Relaxed crystal structures

GdZrAs (I4/mmm), relaxed in r2SCAN:
{"group": "I4/mmm", "cell": {"a": 4.093, "c": 16.215}, "sites": [["Gd", "4e", 0, 0, 0.179], ["Zr", "4c", 0, 0.5, 0], ["As", "4e", 0, 0, 0.3726]]}

GdAuGa (Imm2), relaxed in r2SCAN:
{"group": "Imm2", "cell": {"a": 4.524, "b": 7.172, "c": 7.782}, "sites": [["Gd", "2a", 0, 0, 0.54], ["Gd", "2b", 0, 0.5, 0.4826], ["Au", "4d", 0, 0.2244, 0.1766], ["Ga", "4d", 0, 0.3053, 0.8447]]}

GdAgAu (Imm2), relaxed in r2SCAN:
{"group": "Imm2", "cell": {"a": 4.694, "b": 6.926, "c": 8.128}, "sites": [["Gd", "2a", 0, 0, 0.54], ["Gd", "2b", 0, 0.5, 0.4693], ["Au", "4d", 0, 0.2207, 0.1684], ["Ag", "4d", 0, 0.2903, 0.8383]]}

GdAgAu (I4mm), relaxed in r2SCAN:
{"group": "I4mm", "cell": {"a": 3.757, "c": 9.152}, "sites": [["Gd", "2a", 0, 0, 0], ["Au", "2a", 0, 0, 0.3387], ["Ag", "2a", 0, 0, 0.675]]}

LaGdAu (I4mm), relaxed in r2SCAN:
{"group": "I4mm", "cell": {"a": 3.711, "c": 12.545}, "sites": [["Au", "2a", 0, 0, 0], ["Gd", "2a", 0, 0, 0.3719], ["La", "2a", 0, 0, 0.6591]]}

GdPtAu (Imm2), relaxed in r2SCAN:
{"group": "Imm2", "cell": {"a": 4.054, "b": 7.082, "c": 8.924}, "sites": [["Gd", "2a", 0, 0, 0.54], ["Gd", "2b", 0, 0.5, 0.4367], ["Au", "4d", 0, 0.2052, 0.1583], ["Pt", "4d", 0, 0.287, 0.8618]]}

GdCuAu (Imm2), relaxed in r2SCAN:
{"group": "Imm2", "cell": {"a": 4.403, "b": 7.075, "c": 7.72}, "sites": [["Gd", "2a", 0, 0, 0.54], ["Gd", "2b", 0, 0.5, 0.4703], ["Au", "4d", 0, 0.2209, 0.1681], ["Cu", "4d", 0, 0.3016, 0.8396]]}
